Relaxed crystal structures

Ba3IrAu (P21/m), relaxed in r2SCAN:
{"group": "P2_1/m", "cell": {"a": 8.962, "b": 4.618, "c": 9.508, "beta": 110.12}, "sites": [["Ba", "2e", 0.1044, 0.25, 0.2438], ["Ba", "2e", 0.2943, 0.25, 0.9175], ["Ba", "2e", 0.6516, 0.25, 0.4084], ["Ir", "2e", 0.0298, 0.25, 0.5404], ["Au", "2e", 0.6232, 0.25, 0.8011]]}

Ca3NiPd (P21/m), relaxed in r2SCAN:
{"group": "P2_1/m", "cell": {"a": 7.93, "b": 4.179, "c": 8.173, "beta": 113.34}, "sites": [["Ca", "2e", 0.0871, 0.25, 0.2251], ["Ca", "2e", 0.3079, 0.25, 0.915], ["Ca", "2e", 0.6394, 0.25, 0.4124], ["Ni", "2e", 0.0353, 0.25, 0.5511], ["Pd", "2e", 0.6492, 0.25, 0.8141]]}

Y3NiRh (P21/m), relaxed in r2SCAN:
{"group": "P2_1/m", "cell": {"a": 7.418, "b": 3.954, "c": 8.312, "beta": 109.01}, "sites": [["Y", "2e", 0.0993, 0.25, 0.2414], ["Y", "2e", 0.3043, 0.25, 0.9297], ["Y", "2e", 0.6395, 0.25, 0.3964], ["Ni", "2e", 0.0538, 0.25, 0.5796], ["Rh", "2e", 0.633, 0.25, 0.806]]}

Y3CoRh (P21/m), relaxed in r2SCAN:
{"group": "P2_1/m", "cell": {"a": 7.624, "b": 3.935, "c": 8.261, "beta": 110.49}, "sites": [["Y", "2e", 0.0986, 0.25, 0.2323], ["Y", "2e", 0.3065, 0.25, 0.9239], ["Y", "2e", 0.6354, 0.25, 0.4004], ["Co", "2e", 0.0406, 0.25, 0.5633], ["Rh", "2e", 0.6372, 0.25, 0.8102]]}

Y (P63/mmc), relaxed in r2SCAN:
{"group": "P6_3/mmc", "cell": {"a": 3.642, "c": 5.883}, "sites": [["Y", "2c", "1/3", "2/3", 0.25]]}

Y3NiPt (P21/m), relaxed in r2SCAN:
{"group": "P2_1/m", "cell": {"a": 7.65, "b": 3.97, "c": 8.109, "beta": 107.95}, "sites": [["Y", "2e", 0.0847, 0.25, 0.2381], ["Y", "2e", 0.3061, 0.25, 0.9353], ["Y", "2e", 0.6446, 0.25, 0.4033], ["Ni", "2e", 0.0581, 0.25, 0.578], ["Pt", "2e", 0.635, 0.25, 0.7916]]}
